Relaxed crystal structures

CsCuSe2 (Pmmm), relaxed in r2SCAN:
{"group": "Pmmm", "cell": {"a": 3.775, "b": 5.655, "c": 5.955}, "sites": [["Cs", "1a", 0, 0, 0], ["Cu", "1g", 0, 0.5, 0.5], ["Se", "2t", 0.5, 0.5, 0.255]]}

CsCuSe2 (P21/c), relaxed in r2SCAN:
{"group": "P2_1/c", "cell": {"a": 7.027, "b": 5.735, "c": 13.918, "beta": 105.05}, "sites": [["Cs", "4e", 0.2819, 0.6363, 0.1044], ["Cu", "4e", 0.106, 0.8506, 0.8341], ["Se", "4e", 0.2553, 0.1544, 0.9274], ["Se", "4e", 0.1573, 0.4663, 0.7999]]}

CsCuSe2 (P21/c), relaxed in r2SCAN:
{"group": "P2_1/c", "cell": {"a": 7.404, "b": 5.76, "c": 10.891, "beta": 93.56}, "sites": [["Cs", "4e", 0.3444, 0.6139, 0.1369], ["Cu", "4e", 0.001, 0.8317, 0.8765], ["Se", "4e", 0.2026, 0.1421, 0.9527], ["Se", "4e", 0.147, 0.4744, 0.8129]]}
